Relaxed structures from a DFT study of these cases:
- the reaction Ru(chd)(CO)3 → Ru(chd)(CO)2* + CO (Ru(chd)(CO)3 = tricarbonyl(1,3-cyclohexadiene)ruthenium) on amorphous SiO2 with 4.1 OH per nm²
- the reaction O-H* + Ru(chd)(CO)3 → O-Ru(CO)3(chd·H)* (Ru(chd)(CO)3 = tricarbonyl(1,3-cyclohexadiene)ruthenium) on amorphous SiO2 with 4.1 OH per nm²
- tricarbonyl(1,3-cyclohexadiene)ruthenium adsorbed on amorphous SiO2 with 4.1 OH per nm²

They can include metastable forms and reference structures, such as a clean host or a free molecule. Learned potentials proposed many of the starting structures, and made any amorphous part.

A slab (C8H20O62RuSi29), relaxed in r2SCAN+rVV10 with the first 34 atoms held:
120
Lattice="12.0481 0 0 -0.1842 12.0409 0 0 0 32.5" pbc="T T F"
H 6.495 8.504 6
H 1.397 2.37 6.221
H 5.891 4.253 6.189
H 11.44 11.547 6.236
O 0.269 11.591 6.618
O 0.771 2.226 6.933
O 8.161 3.645 7.092
H 10.633 4.226 7.212
Si 6.606 3.958 7.436
Si 6.571 8.685 7.449
Si 0.771 0.764 7.654
O 7.192 10.182 7.744
H 2.94 4.14 7.884
Si 9.444 3.98 8.027
O 5.941 2.668 8.148
O 7.549 7.546 8.092
O 5.076 8.57 8.086
O 2.237 0.405 8.21
O 6.488 5.182 8.481
O 9.145 0.083 8.704
O 11.695 0.874 8.784
O 9.067 5.368 8.81
O 3.884 10.753 8.875
O 9.703 2.679 8.951
Si 7.654 6.183 8.968
Si 7.948 10.878 9.001
Si 3.326 0.06 9.347
Si 10.2 1.178 9.301
Si 4.285 9.267 9.312
O 8.806 9.659 9.647
O 2.968 8.441 9.835
O 6.863 11.426 10.101
O 5.329 9.28 10.562
O 2.308 11.819 10.685
Si 3.023 4.298 9.329
O 3.022 5.894 9.455
O 4.47 1.164 9.659
Si 5.365 2.512 9.665
O 4.391 3.748 9.991
O 1.815 3.594 10.149
O 7.32 6.42 10.534
Si 2.847 7.019 10.569
O 6.537 2.604 10.795
O 10.349 1.101 10.903
Si 9.194 9.471 11.217
O 1.397 6.781 11.262
O 11.733 3.293 11.523
O 10.667 10.018 11.522
O 4.129 7.027 11.577
Si 1.301 3.32 11.663
O 9.001 7.957 11.716
Si 7.103 11.486 11.703
O 9.04 3.181 11.768
Si 10.461 2.38 11.903
Si 4.96 8.397 11.91
Si 7.613 2.428 11.995
Si 7.657 7.076 11.966
Si 2.008 0.287 12.142
O 7.965 0.852 12.061
O 8.166 10.35 12.105
O 1.946 1.92 12.208
O 0.331 11.793 12.387
O 6.405 7.986 12.493
O 1.695 4.583 12.634
Si 1.173 6.131 12.739
O 5.855 11.307 12.714
Si 11.397 10.61 12.838
O 3.971 9.255 12.851
O 7.946 6.027 13.153
O 2.773 11.627 13.26
O 10.747 1.87 13.397
O 11.717 6.134 13.362
O 0.173 9.347 13.418
O 7.103 2.768 13.494
O 1.95 7.217 13.681
O 10.327 11.287 13.886
Si 3.369 10.277 13.952
H 4.346 2.383 14.199
Si 1.153 8.471 14.374
H 7.993 10.293 14.376
Si 5.966 11.237 14.364
Si 10.327 0.771 14.494
Si 8.254 6.392 14.72
H 4.413 4.802 14.775
O 9.705 7.14 14.762
O 7.142 10.212 14.825
O 6.288 0.686 14.927
O 8.798 1.111 14.898
Si 7.36 1.879 14.85
Si 11.209 6.585 14.862
O 2.272 9.514 14.877
O 4.574 10.679 14.935
C 3.812 2.762 15.067
H 7.01 8.228 15.187
H 1.903 5.034 15.276
C 3.841 4.141 15.421
O 7.109 7.287 15.389
O 0.16 7.745 15.437
O 8.397 5.002 15.564
O 11.334 0.992 15.738
H 3.242 0.801 15.852
H 9.292 4.864 15.92
O 11.126 5.311 15.87
C 3.241 1.874 16
H 7.448 3.742 16.036
O 7.071 2.834 16.121
C 2.617 4.761 16.068
H 11.924 4.854 16.163
H 11.273 0.442 16.52
H 2.896 5.696 16.559
H 0.955 3.478 16.729
Ru 4.849 2.915 17.025
C 1.959 3.791 17.065
C 2.791 2.534 17.214
H 2.476 1.885 18.026
H 1.833 4.263 18.042
C 5.108 4.368 18.187
C 5.305 1.585 18.267
O 5.072 5.265 18.909
O 5.537 0.762 19.037

A slab (C9H20O63RuSi29), relaxed in r2SCAN+rVV10 with the first 34 atoms held:
122
Lattice="12.0481 0 0 -0.1842 12.0409 0 0 0 32.5" pbc="T T F"
H 6.495 8.504 6
H 1.397 2.37 6.221
H 5.891 4.253 6.189
H 11.44 11.547 6.236
O 0.269 11.591 6.618
O 0.771 2.226 6.933
O 8.161 3.645 7.092
H 10.633 4.226 7.212
Si 6.606 3.958 7.436
Si 6.571 8.685 7.449
Si 0.771 0.764 7.654
O 7.192 10.182 7.744
H 2.94 4.14 7.884
Si 9.444 3.98 8.027
O 5.941 2.668 8.148
O 7.549 7.546 8.092
O 5.076 8.57 8.086
O 2.237 0.405 8.21
O 6.488 5.182 8.481
O 9.145 0.083 8.704
O 11.695 0.874 8.784
O 9.067 5.368 8.81
O 3.884 10.753 8.875
O 9.703 2.679 8.951
Si 7.654 6.183 8.968
Si 7.948 10.878 9.001
Si 3.326 0.06 9.347
Si 10.2 1.178 9.301
Si 4.285 9.267 9.312
O 8.806 9.659 9.647
O 2.968 8.441 9.835
O 6.863 11.426 10.101
O 5.329 9.28 10.562
O 2.308 11.819 10.685
Si 3.016 4.299 9.33
O 2.999 5.893 9.471
O 4.47 1.167 9.663
Si 5.365 2.519 9.67
O 4.387 3.753 9.984
O 1.812 3.586 10.153
O 7.324 6.399 10.543
Si 2.842 7.025 10.583
O 6.528 2.633 10.812
O 10.359 1.09 10.9
Si 9.198 9.464 11.214
O 1.404 6.792 11.3
O 11.731 3.276 11.541
O 10.695 9.963 11.484
O 4.124 7.044 11.584
Si 1.297 3.313 11.664
O 8.992 7.951 11.713
Si 7.12 11.495 11.704
O 9.057 3.188 11.759
Si 10.459 2.359 11.908
Si 4.958 8.408 11.914
O 7.985 0.869 12.004
Si 7.626 2.439 11.992
Si 7.646 7.077 11.968
Si 2.01 0.283 12.139
O 8.187 10.363 12.102
O 1.943 1.918 12.226
O 0.339 11.769 12.352
O 6.406 8.002 12.482
O 1.678 4.569 12.648
O 5.884 11.363 12.744
Si 1.171 6.121 12.766
Si 11.463 10.531 12.785
O 3.989 9.278 12.864
O 7.914 6.074 13.213
O 0.287 9.283 13.315
O 2.767 11.638 13.27
O 10.731 1.814 13.398
O 11.703 6.155 13.358
O 7.189 2.745 13.522
O 4.79 4.869 13.554
O 1.977 7.152 13.744
O 10.415 11.164 13.867
Si 3.371 10.293 13.964
Si 10.364 0.636 14.444
Si 1.188 8.443 14.381
Si 5.956 11.32 14.394
C 4.318 4.724 14.588
Si 8.18 6.611 14.734
O 9.678 7.243 14.726
H 8.038 10.554 14.667
O 8.789 0.826 14.752
Si 7.492 1.82 14.847
H 1.721 2.834 14.761
Si 11.163 6.623 14.842
O 2.288 9.508 14.884
O 7.133 10.307 14.89
O 4.569 10.729 14.943
O 6.274 0.766 14.988
H 3.98 1.788 15.056
H 7.06 8.569 15.125
O 7.089 7.615 15.331
O 0.126 7.776 15.412
O 11.31 0.74 15.747
C 2.202 2.782 15.731
O 8.17 5.34 15.786
O 11.141 5.338 15.834
C 3.482 2.172 15.94
H 7.784 3.693 15.948
H 11.497 1.599 16.132
O 7.613 2.753 16.137
H 10.261 5.085 16.139
Ru 3.613 4.366 16.333
H 7.669 5.548 16.588
C 3.079 6.174 16.648
H 0.78 4.076 16.766
C 1.672 3.466 16.852
O 2.786 7.258 16.878
H 3.311 0.4 17.122
C 3.746 1.403 17.215
H 4.822 1.26 17.323
C 5.237 4.543 17.29
O 6.195 4.737 17.902
C 2.493 3.433 18.024
C 3.164 2.137 18.431
H 2.191 4.082 18.84
H 2.427 1.507 18.944
H 3.945 2.352 19.163
